Relaxed structures: TiN(001) on ZrC(001) (rock salt structure)

The metal film is strained to fit the substrate, and the learned potential PET-MAD placed it. DFT then relaxed the substrate's upper half and the film's two nearest planes, with the rest of the film rigid.

The substrate's slab alone (16 C and 16 Zr atoms), relaxed in r2SCAN+rVV10:
32
Lattice="6.651 0 0 0 6.651 0 0 0 27.1091" pbc="T T F"
C 0 3.325 5.5
C 3.326 3.325 5.5
C 0 6.65 5.5
C 3.326 6.65 5.5
Zr 1.663 1.663 5.564
Zr 4.988 1.663 5.564
Zr 1.663 4.988 5.564
Zr 4.988 4.988 5.564
Zr 0 0 7.835
Zr 3.325 0 7.835
C 1.663 1.663 7.835
C 4.988 1.663 7.835
Zr 0 3.325 7.835
Zr 3.325 3.325 7.835
C 1.663 4.988 7.835
C 4.988 4.988 7.835
C 0 0 10.194
C 3.326 0 10.194
Zr 1.663 1.663 10.168
Zr 4.988 1.663 10.168
C 0 3.325 10.194
C 3.326 3.325 10.194
Zr 1.663 4.988 10.168
Zr 4.988 4.988 10.168
Zr 0 0 12.45
Zr 3.325 0 12.45
C 1.663 1.663 12.506
C 4.988 1.663 12.506
Zr 0 3.325 12.45
Zr 3.325 3.325 12.45
C 1.663 4.989 12.506
C 4.988 4.989 12.506

The strained film alone (20 N and 20 Ti atoms), relaxed in r2SCAN+rVV10:
40
Lattice="6.651 0 0 0 6.651 0 0 0 27.1091" pbc="T T F"
N 3.325 0.151 14.69
N 5.985 1.482 14.69
N 1.994 2.812 14.69
N 4.655 4.142 14.69
N 0.664 5.472 14.69
Ti 1.329 0.816 14.849
Ti 3.99 2.147 14.849
Ti 6.65 3.477 14.849
Ti 2.659 4.807 14.849
Ti 5.32 6.137 14.849
N 1.329 0.817 16.845
N 3.99 2.147 16.845
N 6.65 3.477 16.845
N 2.659 4.807 16.845
N 5.32 6.138 16.845
Ti 3.325 0.152 16.858
Ti 5.985 1.482 16.858
Ti 1.994 2.812 16.858
Ti 4.655 4.142 16.858
Ti 0.664 5.472 16.858
N 3.324 0.151 18.976
Ti 1.328 0.816 18.976
N 5.984 1.481 18.976
Ti 3.989 2.146 18.976
N 1.993 2.811 18.976
Ti 6.649 3.476 18.976
N 4.654 4.141 18.976
Ti 2.659 4.807 18.976
N 0.663 5.472 18.976
Ti 5.319 6.137 18.976
Ti 3.324 0.151 21.088
N 1.328 0.816 21.088
Ti 5.984 1.481 21.088
N 3.989 2.146 21.088
Ti 1.993 2.811 21.088
N 6.649 3.476 21.088
Ti 4.654 4.141 21.088
N 2.659 4.807 21.088
Ti 0.663 5.472 21.088
N 5.319 6.137 21.088
